Relaxed surfaces of Mg3O3Ti5N6Hf (C2/m)

Miller indices refer to the conventional cell with roughly a = 38.7 Å, b = 3.0 Å, c = 6.0 Å, beta = 94.5°. A slab's termination, or an adsorbate's site, needn't be the most stable one. Unless it was free, the lattice is the bulk crystal's, which may come from another functional.

A (100) slab with Mg6O6 beyond the crystal's formula (2 Hf, 12 Mg, 12 N, 12 O and 10 Ti atoms), relaxed in r2SCAN:
48
Lattice="3.0195 0 0 0 6.0328 0 0 0 38.4767" pbc="T T F"
O 1.51 1.509 7.495
Mg 0 3.016 7.54
O 1.51 4.524 7.495
Mg 0 6.032 7.539
O 0 0 9.603
Mg 1.51 1.509 9.597
O 0 3.017 9.608
Mg 1.51 4.523 9.597
Mg 0 0 11.68
O 1.51 1.503 11.685
Mg 0 3.016 11.699
O 1.51 4.531 11.684
N 0 3.018 13.816
N 0 6.032 13.824
Ti 1.51 1.466 13.915
Ti 1.51 4.567 13.91
Ti 0 0.001 16.003
N 1.51 1.461 16.017
Hf 0 3.017 16.023
N 1.51 4.572 16.014
Ti 1.51 1.47 18.186
N 0 3.014 18.208
Ti 1.51 4.559 18.199
N 0 6.031 18.174
Ti 0 0.036 20.291
N 1.51 1.507 20.303
Ti 0 2.979 20.278
N 1.51 4.525 20.268
N 0 0.045 22.459
Ti 1.51 1.505 22.473
N 0 2.966 22.463
Hf 1.51 4.522 22.454
Ti 0 0.04 24.562
Ti 0 2.971 24.566
N 1.51 1.507 24.653
N 1.51 4.521 24.661
O 0 0.003 26.792
Mg 1.51 1.505 26.797
O 0 3.008 26.793
Mg 1.51 4.523 26.778
O 1.51 1.505 28.874
Mg 0 3.016 28.88
O 1.51 4.522 28.869
Mg 0 6.029 28.88
Mg 1.51 1.506 30.938
Mg 1.51 4.523 30.937
O 0 3.014 30.982
O 0 6.03 30.982

A (100) slab (2 Hf, 6 Mg, 12 N, 6 O and 10 Ti atoms), relaxed in r2SCAN:
36
Lattice="3.0195 0 0 0 6.0328 0 0 0 32.2181" pbc="T T F"
N 0 0 7.479
N 0 3.016 7.504
Ti 1.51 1.533 7.681
Ti 1.51 4.499 7.681
Hf 0 0 9.724
N 1.51 1.559 9.699
Ti 0 3.016 9.726
N 1.51 4.474 9.699
Ti 1.51 1.542 11.789
Ti 1.51 4.491 11.789
N 0 0 11.922
N 0 3.016 11.9
Mg 0 -0.001 14.019
O 1.51 1.515 14.024
Mg 0 3.016 14.031
O 1.51 4.517 14.024
Mg 1.51 1.507 16.109
O 0 3.016 16.114
Mg 1.51 4.524 16.109
O 0 6.032 16.104
O 1.51 1.5 18.194
Mg 0 3.015 18.199
O 1.51 4.531 18.194
Mg 0 6.032 18.187
N 0 3.015 20.296
N 0 6.031 20.318
Ti 1.51 1.473 20.429
Ti 1.51 4.557 20.429
N 1.51 1.456 22.519
Hf 0 3.015 22.494
N 1.51 4.574 22.519
Ti 0 6.031 22.492
Ti 1.51 1.481 24.537
Ti 1.51 4.548 24.537
N 0 3.015 24.739
N 0 6.031 24.714
